Relaxed structures: F-43m CuI(110) on R-3m RbNdSe2(10-14)

3 cells of CuI(110) on 2 of RbNdSe2(10-14), with [1-10] along [1-210]; the film is strained by +4.5% and +2.6% in the plane and −3.1% along its normal. The learned potential PET-MAD placed the film on the substrate, for up to three pairs of terminations. DFT then relaxed up to 6 Å on each side of the interface, with the rest of the substrate held and the rest of the film rigid, and the same atoms of each slab alone.

The interface (27 Cu, 27 I, 12 Nd, 12 Rb and 24 Se atoms), relaxed in r2SCAN+rVV10:
102
Lattice="4.3439 0 0 0 18.7567 0 0 0 50.4" pbc="T T F"
Se 0.003 1.818 7.414
Se 0.003 11.196 7.414
Rb 2.178 8.514 7.455
Rb 2.178 17.892 7.455
Nd 2.172 3.738 7.791
Se 0 5.84 7.798
Nd 2.172 13.117 7.791
Se 0 15.218 7.798
Se 2.171 3.883 10.706
Se 2.171 13.261 10.706
Rb 0.002 1.235 10.814
Nd 4.343 5.985 10.798
Rb 0.002 10.613 10.814
Nd 4.343 15.363 10.798
Se 2.169 8.018 10.994
Se 2.169 17.396 10.994
Se 0 6 13.856
Se 0 15.378 13.856
Rb 2.172 3.342 14.054
Nd 2.172 8.031 14.054
Rb 2.172 12.721 14.054
Nd 2.172 17.41 14.054
Se 0 0.685 14.252
Se 0 10.064 14.252
Se 2.172 8.011 17.035
Se 2.172 17.39 17.035
Nd 0 0.665 17.232
Rb 0 5.354 17.232
Nd 0 10.043 17.232
Rb 0 14.733 17.232
Se 2.172 2.697 17.43
Se 2.172 12.075 17.43
Se 0.001 10.041 20.197
Se 0 0.684 20.254
Rb 2.177 7.473 20.256
Nd 2.172 2.701 20.43
Nd 2.172 12.027 20.436
Rb 2.174 16.727 20.486
Se 0 4.73 20.625
Se 0.001 14.111 20.598
Se 2.168 6.971 23.348
Se 2.17 12.046 23.36
Se 2.169 2.905 23.52
Nd 4.341 4.999 23.522
Nd 4.343 14.052 23.542
Rb 4.333 18.706 23.618
Se 2.168 16.052 23.951
Rb 4.343 9.683 24.509
Cu 2.169 6.61 25.591
Cu 2.175 2.119 25.74
Cu 2.161 15.061 26.104
I 4.338 13.548 26.697
I 0.002 1.187 26.79
I 4.341 6.58 26.846
I 2.167 16.547 28.447
I 2.17 10.262 28.451
Cu 4.339 17.98 28.635
I 2.17 3.893 28.747
Cu 4.342 11.685 28.714
Cu 4.341 5.168 29.22
Cu 2.171 8.715 30.567
Cu 2.168 14.938 30.574
I 4.339 0.806 30.713
Cu 2.167 2.25 30.743
I 4.34 13.411 30.672
I 4.342 7.224 30.752
I 2.168 3.977 32.722
Cu 4.339 5.471 32.722
I 2.168 10.229 32.722
Cu 4.339 11.723 32.722
I 2.168 16.482 32.722
Cu 4.339 17.975 32.722
I 4.34 0.851 34.773
Cu 2.167 2.345 34.773
I 4.34 7.103 34.773
Cu 2.167 8.597 34.773
I 4.34 13.356 34.773
Cu 2.167 14.849 34.773
I 2.168 3.977 36.824
Cu 4.339 5.471 36.824
I 2.168 10.229 36.824
Cu 4.339 11.723 36.824
I 2.168 16.482 36.824
Cu 4.339 17.975 36.824
I 0 0.938 38.795
I 0 7.19 38.795
I 0 13.442 38.795
Cu 2.174 2.391 39.039
Cu 2.174 8.643 39.039
Cu 2.174 14.896 39.039
I 2.182 4.184 40.895
Cu 0.017 5.693 40.941
I 2.182 10.437 40.895
Cu 0.017 11.945 40.941
I 2.182 16.689 40.895
Cu 0.017 18.197 40.941
Cu 2.156 1.796 41.833
Cu 2.156 8.048 41.833
Cu 2.156 14.3 41.833
I 4.33 1.02 42.951
I 4.33 7.272 42.951
I 4.33 13.524 42.951

The strained slab of F-43m CuI(110) alone (27 Cu and 27 I atoms), relaxed in r2SCAN+rVV10:
54
Lattice="4.3439 0 0 0 18.7567 0 0 0 30.24" pbc="T T F"
I 3.983 1.068 6.968
I 0.302 7.321 6.97
I 4.123 13.551 6.96
Cu 1.807 1.751 8.179
Cu 2.475 7.988 8.191
Cu 1.921 14.269 8.156
Cu 3.911 5.804 8.893
Cu 0.429 12.035 8.908
Cu 0.324 18.306 8.904
I 1.877 4.215 8.99
I 2.464 10.465 8.996
I 2.324 16.705 8.978
Cu 2.125 2.407 10.808
Cu 2.176 8.648 10.803
Cu 2.181 14.906 10.813
I 4.298 0.946 11.089
I 4.342 7.196 11.09
I 0.036 13.452 11.089
I 2.168 3.974 13.051
Cu 4.339 5.467 13.05
I 2.168 10.226 13.051
Cu 4.339 11.719 13.05
I 2.168 16.478 13.051
Cu 4.339 17.971 13.05
I 4.34 0.848 15.102
Cu 2.167 2.341 15.101
I 4.34 7.1 15.102
Cu 2.167 8.593 15.101
I 4.34 13.352 15.102
Cu 2.167 14.845 15.101
I 2.168 3.974 17.152
Cu 4.339 5.467 17.152
I 2.168 10.226 17.152
Cu 4.339 11.719 17.152
I 2.168 16.478 17.152
Cu 4.339 17.971 17.152
I 0 0.934 19.124
I 0 7.186 19.124
I 0 13.439 19.124
Cu 2.174 2.388 19.367
Cu 2.174 8.64 19.367
Cu 2.174 14.892 19.367
I 2.182 4.181 21.223
I 2.182 10.433 21.223
I 2.182 16.685 21.223
Cu 0.017 5.689 21.269
Cu 0.017 11.942 21.269
Cu 0.017 18.194 21.269
Cu 2.156 1.792 22.161
Cu 2.156 8.044 22.161
Cu 2.156 14.296 22.161
I 4.329 1.016 23.28
I 4.329 7.268 23.28
I 4.329 13.52 23.28
